Relaxed structures from a DFT study of an N dangling bond (backed by three Ga) near the interface of Al2O3 on GaN(0001)

They can include metastable forms and reference structures, such as a clean host or a free molecule. Learned potentials proposed many of the starting structures, and made any amorphous part.

A periodic cell (Al52Ga75H3N75O79, charge -1), relaxed in HSE06:
284
Lattice="11.4785 0 0 -0.4415 11.47 0 -0.3313 -0.3754 23.6772" pbc="T T T"
N 7.859 5.501 0.049
N 0.794 10.087 0.044
N 8.735 2.462 0.127
N 2.525 4.01 0.087
N 10.953 4.789 0.144
N 6.536 0.177 0.247
N 0.331 1.69 0.221
N 4.745 6.268 0.181
N 6.96 8.557 0.161
N 3.903 9.366 0.195
N 1.679 7.065 0.269
N 10.042 7.833 0.296
N 9.153 10.889 0.295
Ga 5.146 1.488 0.677
Ga 2.075 2.174 0.667
Ga 10.531 2.95 0.746
Ga 7.36 3.736 0.679
Ga 2.537 10.637 0.744
Ga 4.299 4.465 0.757
Ga 1.222 5.239 0.811
Ga 9.58 5.998 0.809
Ga 6.555 6.753 0.777
Ga 3.475 7.577 0.826
Ga 0.337 8.372 0.839
Ga 5.666 9.833 0.831
Ga 10.981 11.419 0.77
Ga 8.306 0.736 0.856
Ga 8.689 9.095 0.887
N 5.186 1.446 2.672
N 2.129 2.211 2.693
N 10.487 2.988 2.744
N 7.389 3.734 2.684
N 4.306 4.497 2.722
N 6.528 6.791 2.739
N 2.54 10.625 2.714
N 8.287 0.695 2.788
N 1.227 5.266 2.756
N 9.609 6.022 2.762
N 3.435 7.567 2.765
N 0.352 8.331 2.777
N 8.718 9.092 2.814
N 5.646 9.858 2.77
N 10.948 11.361 2.758
Ga 3.427 0.945 3.341
Ga 0.352 1.7 3.316
Ga 5.637 3.219 3.333
Ga 6.509 0.191 3.367
Ga 8.729 2.491 3.369
Ga 2.547 3.972 3.362
Ga 10.937 4.747 3.386
Ga 7.839 5.501 3.361
Ga 4.761 6.276 3.359
Ga 1.669 7.045 3.395
Ga 10.056 7.808 3.39
Ga 6.955 8.572 3.405
Ga 3.865 9.363 3.372
Ga 0.789 10.119 3.4
Ga 9.185 10.887 3.396
N 6.516 0.182 5.322
N 3.425 0.934 5.311
N 0.346 1.693 5.311
N 8.734 2.471 5.336
N 5.64 3.225 5.3
N 2.539 3.987 5.33
N 10.941 4.753 5.35
N 7.846 5.518 5.319
N 4.758 6.291 5.318
N 1.663 7.043 5.348
N 10.06 7.809 5.346
N 3.866 9.356 5.329
N 6.964 8.588 5.353
N 0.785 10.104 5.353
N 9.18 10.88 5.354
Ga 5.183 1.448 5.947
Ga 4.312 4.5 5.927
Ga 11.391 -0.079 5.98
Ga 8.287 0.682 5.959
Ga 2.098 2.2 5.963
Ga 10.51 2.96 5.966
Ga 7.404 3.738 5.951
Ga 1.223 5.261 5.987
Ga 9.61 6.024 5.965
Ga 6.529 6.795 5.95
Ga 3.43 7.567 5.951
Ga 0.343 8.322 5.986
Ga 8.744 9.093 5.973
Ga 5.633 9.871 5.957
Ga 2.543 10.63 5.973
N -0.075 -0.096 7.946
N 8.291 0.669 7.918
N 5.174 1.451 7.899
N 2.095 2.2 7.935
N 10.518 2.952 7.938
N 7.411 3.741 7.906
N 4.312 4.512 7.875
N 9.605 6.021 7.92
N 6.539 6.814 7.899
N 3.425 7.573 7.905
N 0.345 8.311 7.944
N 8.763 9.089 7.928
N 5.63 9.882 7.908
N 2.532 10.628 7.926
N 1.215 5.26 7.964
Ga 8.737 2.454 8.534
Ga 5.632 3.234 8.503
Ga 2.568 3.977 8.538
Ga 4.767 6.299 8.488
Ga 6.976 8.617 8.513
Ga 3.862 9.364 8.537
Ga 6.51 0.203 8.552
Ga 3.42 0.932 8.578
Ga 0.347 1.669 8.621
Ga 10.903 4.746 8.574
Ga 7.841 5.528 8.556
Ga 1.675 7.055 8.573
Ga 10.064 7.787 8.582
Ga 0.788 10.084 8.607
Ga 9.194 10.88 8.571
N 5.628 3.256 10.431
N 4.781 6.32 10.414
N 6.986 8.67 10.447
N 6.485 0.251 10.502
N 3.397 0.926 10.536
N 8.74 2.458 10.473
N 2.598 3.977 10.503
N 7.812 5.535 10.521
N 10.069 7.753 10.539
N 3.852 9.376 10.479
N 9.217 10.886 10.522
N 0.343 1.635 10.623
N 10.873 4.745 10.553
N 1.697 7.029 10.561
N 0.802 10.017 10.575
Ga 7.39 3.719 11.047
Ga 1.221 5.216 11.002
Ga 10.473 2.929 11.14
Ga 4.374 4.557 11.07
Ga 6.511 6.874 11.068
Ga 3.49 7.588 11.081
Ga 8.773 9.11 11.088
Ga 5.628 9.926 11.062
Ga 8.281 0.674 11.162
Ga 5.144 1.522 11.163
Ga 2.12 2.214 11.196
Ga 2.537 10.613 11.204
Ga 9.533 6.021 11.272
Ga 0.338 8.235 11.251
Ga -0.51 11.268 11.29
H 8.323 0.637 12.702
O 1.093 5.028 12.834
O 6.588 7.394 12.831
O 4.792 1.936 12.939
O 7.312 3.369 12.87
O 4.76 4.775 12.921
O 3.889 7.515 12.882
O 9.078 8.961 12.917
O 5.325 10.005 12.877
O 1.842 2.458 13.035
O 10.394 3.004 13.079
O 9.036 6.137 13.135
O -0.245 10.7 13.087
O 2.554 10.832 13.09
O 0.227 7.846 13.16
Al 5.6 3.302 13.747
Al 8.146 7.675 13.663
Al 0.513 3.586 13.788
Al 5.299 8.394 13.805
Al 8.72 2.906 13.883
Al 4.036 6.081 13.91
Al 0.836 6.373 13.941
Al 4.158 10.903 13.947
Al 10.57 9.199 14.067
Al 1.128 11.126 14.304
Al 2.848 2.389 14.518
O 8.656 1.332 14.744
O 2.435 6.199 14.749
O -0.285 5.23 14.831
O 6.969 8.628 14.845
Al 9.34 5.744 14.92
O 5.538 0.476 15.011
O 4.126 3.574 15.002
O 4.257 9.428 14.976
O 5.086 6.873 15.053
O 9.64 7.633 15.099
O 3.056 0.735 15.21
O 0.424 0.777 15.167
O 6.659 2.977 15.221
O 8.966 4.028 15.172
O 0.704 9.614 15.23
O 9.445 10.252 15.206
O 1.365 3.132 15.346
Al 10.15 0.507 15.36
Al 7.029 1.173 15.589
O 7.521 5.947 15.657
Al 7.97 9.64 15.932
Al 6.502 7.331 16.121
Al 7.461 4.225 16.288
Al 4.509 0.841 16.507
Al 2.429 6.495 16.499
O 7.263 11.093 16.545
Al 0.634 1.974 16.632
Al -0.158 5.08 16.639
Al 4.344 3.954 16.731
Al 4.073 9.162 16.666
O 10.333 1.463 16.817
O 2.592 8.219 16.829
O 9.727 5.832 16.939
O 0.748 6.523 16.869
Al 0.968 9.075 16.886
Al 9.61 7.613 17.032
O 7.962 8.276 17.07
O 6.161 1.431 17.203
O 3.824 2.361 17.295
O 5.327 8.055 17.35
O 5.922 4.514 17.371
O 3.231 5.216 17.399
O 10.756 8.907 17.433
O 0.008 3.562 17.495
O 3.986 10.754 17.462
O 8.513 3.827 17.763
Al 9.574 2.468 18.017
Al 7.162 0.358 18.072
O 1.503 1.375 18.101
O 1.542 9.843 18.462
O 8.512 1.188 18.732
Al 9.059 5.363 18.693
Al 3.321 2.329 18.992
O 9.683 7.214 18.983
Al 5.066 7.688 19.07
Al 10.275 9.326 19.118
Al 1.536 -0.026 19.202
Al 5.892 4.646 19.204
O 2.142 3.678 19.329
O 8.678 10.12 19.342
O 5.914 10.801 19.254
O -0.635 11.036 19.316
Al 0.314 3.491 19.387
O 10.714 4.978 19.399
Al 2.928 5.322 19.383
O 4.646 6.018 19.407
O 3.736 8.819 19.417
Al 4.095 10.658 19.369
O 10.567 2.216 19.493
O 1.671 6.644 19.452
O 3.402 0.607 19.587
Al 9.863 0.523 19.692
O 4.813 3.283 19.678
O 7.536 5.205 19.704
Al 1.93 8.45 19.657
Al -0.21 6.668 19.814
O 6.485 8.111 19.946
Al 7.119 9.697 19.884
O 0.102 8.495 20.07
O 1.608 -0.312 21.107
O 0.546 3.69 21.285
O 3.055 5.129 21.301
O 3.973 10.62 21.323
O 9.268 0.626 21.391
O 6.738 2.127 21.354
O 3.397 2.288 21.54
O 5.804 4.789 21.535
O 10.757 6.313 21.546
O 2.031 8.64 21.473
Al 5.238 2.955 21.575
O 8.968 3.866 21.592
O 7.257 9.753 21.647
Al 3.152 0.456 21.693
Al 7.605 5.131 21.663
O 8.013 6.924 21.73
O 4.822 7.645 21.747
O 10.03 9.268 21.742
Al 0.476 9.606 21.787
Al 8.351 2.139 21.924
Al 2.226 3.644 21.884
Al 6.628 8.073 21.902
Al 10.61 4.516 21.954
Al 4.474 5.899 22
Al 3.652 9.005 22.018
Al 9.623 7.531 22.149
Al 8.776 10.494 22.158
H 6.243 -0.23 22.906
H 1.344 6.717 22.929
N 3.094 0.514 23.653
N 5.256 2.872 23.659

A periodic cell (Al52Ga75H3N75O79, charge +1), relaxed in HSE06:
284
Lattice="11.4785 0 0 -0.4415 11.47 0 -0.3313 -0.3754 23.6772" pbc="T T T"
N 7.863 5.496 0.049
N 0.799 10.084 0.041
N 8.75 2.456 0.124
N 2.531 4.008 0.068
N 10.956 4.782 0.128
N 6.547 0.17 0.236
N 4.75 6.265 0.17
N 6.965 8.553 0.154
N 3.908 9.362 0.182
N 1.686 7.059 0.253
N 10.046 7.83 0.293
N 9.16 10.89 0.283
N 0.354 1.691 0.468
Ga 5.169 1.481 0.666
Ga 2.192 2.199 0.66
Ga 7.355 3.74 0.674
Ga 4.318 4.471 0.744
Ga 2.551 10.621 0.731
Ga 10.471 3.022 0.786
Ga 1.227 5.24 0.793
Ga 9.575 6.005 0.801
Ga 6.557 6.749 0.769
Ga 3.484 7.572 0.812
Ga 0.343 8.349 0.828
Ga 5.67 9.824 0.821
Ga 10.969 11.313 0.793
Ga 8.305 0.729 0.852
Ga 8.685 9.079 0.88
N 5.18 1.442 2.662
N 2.104 2.201 2.681
N 7.388 3.73 2.678
N 4.3 4.49 2.711
N 1.222 5.265 2.741
N 6.527 6.787 2.731
N 2.538 10.618 2.703
N 8.283 0.693 2.781
N 10.489 2.98 2.763
N 9.609 6.02 2.754
N 3.434 7.562 2.752
N 0.351 8.329 2.766
N 8.718 9.092 2.805
N 5.645 9.854 2.76
N 10.946 11.368 2.763
Ga 3.441 0.918 3.335
Ga 5.633 3.217 3.33
Ga 6.504 0.181 3.366
Ga 0.342 1.695 3.363
Ga 8.707 2.486 3.381
Ga 2.545 3.991 3.358
Ga 10.937 4.766 3.396
Ga 7.837 5.5 3.361
Ga 4.761 6.274 3.354
Ga 1.672 7.045 3.391
Ga 10.054 7.806 3.389
Ga 6.953 8.566 3.402
Ga 3.871 9.351 3.367
Ga 0.805 10.098 3.4
Ga 9.162 10.878 3.403
N 6.51 0.183 5.314
N 3.415 0.939 5.293
N 0.34 1.693 5.321
N 8.731 2.472 5.335
N 5.636 3.227 5.291
N 2.531 3.982 5.317
N 10.936 4.751 5.346
N 7.842 5.519 5.312
N 4.752 6.291 5.308
N 1.658 7.043 5.338
N 10.055 7.809 5.339
N 6.959 8.589 5.344
N 3.859 9.358 5.318
N 0.776 10.107 5.342
N 9.177 10.882 5.349
Ga 5.183 1.453 5.946
Ga 4.311 4.503 5.925
Ga 11.382 -0.085 5.998
Ga 8.279 0.681 5.966
Ga 2.097 2.204 5.978
Ga 10.501 2.966 5.984
Ga 7.398 3.743 5.956
Ga 1.219 5.264 5.992
Ga 9.602 6.027 5.971
Ga 6.523 6.797 5.951
Ga 3.425 7.567 5.952
Ga 0.335 8.317 5.988
Ga 8.736 9.089 5.976
Ga 5.627 9.87 5.958
Ga 2.538 10.628 5.972
N -0.082 -0.094 7.947
N 8.286 0.672 7.914
N 5.165 1.453 7.889
N 2.089 2.202 7.932
N 10.512 2.954 7.94
N 7.406 3.743 7.902
N 4.305 4.514 7.865
N 9.6 6.023 7.917
N 6.534 6.816 7.892
N 3.419 7.576 7.897
N 0.341 8.315 7.937
N 8.758 9.094 7.922
N 5.624 9.884 7.901
N 2.524 10.632 7.916
N 1.21 5.262 7.956
Ga 8.731 2.456 8.543
Ga 5.627 3.237 8.505
Ga 2.564 3.981 8.546
Ga 4.762 6.303 8.491
Ga 6.97 8.618 8.517
Ga 3.858 9.364 8.538
Ga 6.504 0.203 8.554
Ga 3.416 0.933 8.585
Ga 0.341 1.671 8.635
Ga 10.897 4.751 8.584
Ga 7.836 5.532 8.562
Ga 1.671 7.058 8.578
Ga 10.059 7.79 8.588
Ga 0.783 10.084 8.617
Ga 9.188 10.881 8.582
N 5.624 3.26 10.426
N 4.777 6.324 10.409
N 6.982 8.675 10.444
N 6.48 0.255 10.496
N 3.392 0.93 10.533
N 8.736 2.462 10.475
N 2.595 3.981 10.5
N 7.808 5.539 10.519
N 10.064 7.758 10.536
N 3.846 9.381 10.472
N 9.212 10.892 10.525
N 0.339 1.639 10.623
N 10.87 4.749 10.552
N 1.693 7.033 10.555
N 0.796 10.021 10.575
Ga 1.218 5.221 11.008
Ga 10.47 2.935 11.149
Ga 7.386 3.724 11.052
Ga 4.372 4.561 11.074
Ga 6.507 6.877 11.073
Ga 3.486 7.592 11.084
Ga 8.768 9.114 11.096
Ga 5.624 9.929 11.063
Ga 8.274 0.679 11.168
Ga 5.14 1.527 11.166
Ga 2.117 2.219 11.203
Ga 2.532 10.616 11.21
Ga 9.529 6.026 11.276
Ga 0.333 8.238 11.256
Ga -0.514 11.274 11.302
H 8.306 0.638 12.708
O 1.094 5.036 12.835
O 6.59 7.403 12.83
O 4.789 1.941 12.935
O 7.313 3.37 12.869
O 4.766 4.78 12.916
O 3.892 7.518 12.879
O 9.081 8.967 12.92
O 5.323 10.01 12.873
O 1.837 2.463 13.036
O 10.393 3.011 13.079
O 9.035 6.142 13.132
O -0.244 10.713 13.095
O 2.553 10.836 13.088
O 0.227 7.852 13.157
Al 5.601 3.305 13.746
Al 8.147 7.681 13.666
Al 0.512 3.595 13.791
Al 5.3 8.4 13.806
Al 8.72 2.91 13.889
Al 4.041 6.084 13.909
Al 0.842 6.383 13.942
Al 4.157 10.91 13.945
Al 10.574 9.206 14.073
Al 1.133 11.127 14.314
Al 2.847 2.392 14.516
O 8.665 1.334 14.744
O 2.441 6.199 14.748
O -0.282 5.237 14.83
O 6.973 8.632 14.849
Al 9.343 5.745 14.913
O 5.545 0.478 15.006
O 4.127 3.579 14.995
O 4.259 9.434 14.973
O 5.089 6.876 15.055
O 9.642 7.63 15.101
O 3.064 0.736 15.204
O 0.435 0.774 15.196
O 6.666 2.98 15.217
O 8.972 4.032 15.177
O 0.708 9.608 15.229
O 9.452 10.257 15.214
O 1.365 3.138 15.347
Al 10.158 0.512 15.372
Al 7.035 1.176 15.584
O 7.532 5.954 15.664
Al 7.973 9.647 15.933
Al 6.507 7.334 16.121
Al 7.464 4.23 16.283
Al 4.515 0.843 16.495
Al 2.439 6.5 16.495
O 7.268 11.1 16.549
Al 0.638 1.993 16.64
Al -0.143 5.094 16.633
Al 4.341 3.957 16.722
Al 4.081 9.167 16.66
O 10.336 1.486 16.826
O 2.608 8.219 16.841
O 0.753 6.549 16.856
Al 0.972 9.054 16.881
O 9.74 5.832 16.962
Al 9.611 7.614 17.021
O 7.97 8.287 17.08
O 6.16 1.44 17.199
O 3.82 2.362 17.282
O 5.918 4.518 17.362
O 3.222 5.211 17.409
O 5.334 8.061 17.352
O 10.76 8.9 17.437
O 0.043 3.591 17.511
O 3.988 10.759 17.463
O 8.507 3.829 17.769
Al 9.543 2.458 18.028
Al 7.15 0.361 18.068
O 1.518 1.408 18.134
O 1.547 9.841 18.465
Al 9.063 5.362 18.698
O 8.499 1.176 18.753
Al 3.288 2.314 18.962
O 9.692 7.215 19.007
Al 5.072 7.683 19.064
Al 10.278 9.317 19.112
Al 1.536 -0.029 19.198
Al 5.889 4.636 19.184
O 5.913 10.795 19.25
O -0.629 11.032 19.305
Al 0.312 3.476 19.379
O 2.144 3.678 19.377
Al 2.928 5.327 19.371
O 4.649 6.013 19.416
O 3.745 8.814 19.434
O 8.692 10.122 19.389
Al 4.097 10.652 19.356
O 10.556 2.211 19.492
O 10.701 4.961 19.462
O 1.663 6.644 19.451
O 3.397 0.6 19.604
Al 1.937 8.447 19.648
Al 9.868 0.512 19.688
O 4.812 3.271 19.673
O 7.531 5.199 19.707
Al -0.206 6.669 19.822
O 6.491 8.104 19.948
Al 7.116 9.692 19.876
O 0.106 8.506 20.086
O 1.592 -0.298 21.128
O 0.536 3.633 21.31
O 3.047 5.145 21.303
O 3.983 10.62 21.326
O 9.316 0.634 21.417
O 6.738 2.097 21.369
Al 5.241 2.945 21.542
O 5.804 4.771 21.545
O 2.035 8.64 21.473
O 3.413 2.282 21.558
O 8.961 3.858 21.595
Al 7.599 5.126 21.641
O 10.78 6.318 21.566
O 7.245 9.756 21.648
Al 3.168 0.452 21.654
O 8.017 6.916 21.733
Al 2.238 3.643 21.835
O 4.831 7.64 21.752
O 10.033 9.261 21.761
Al 0.476 9.589 21.757
Al 8.356 2.136 21.904
Al 10.607 4.517 21.908
Al 6.631 8.067 21.886
Al 4.48 5.896 21.981
Al 3.662 9 21.996
Al 9.625 7.524 22.141
Al 8.771 10.479 22.132
H 6.255 -0.237 22.894
H 1.35 6.71 22.912
N 3.102 0.505 23.647
N 5.263 2.863 23.663
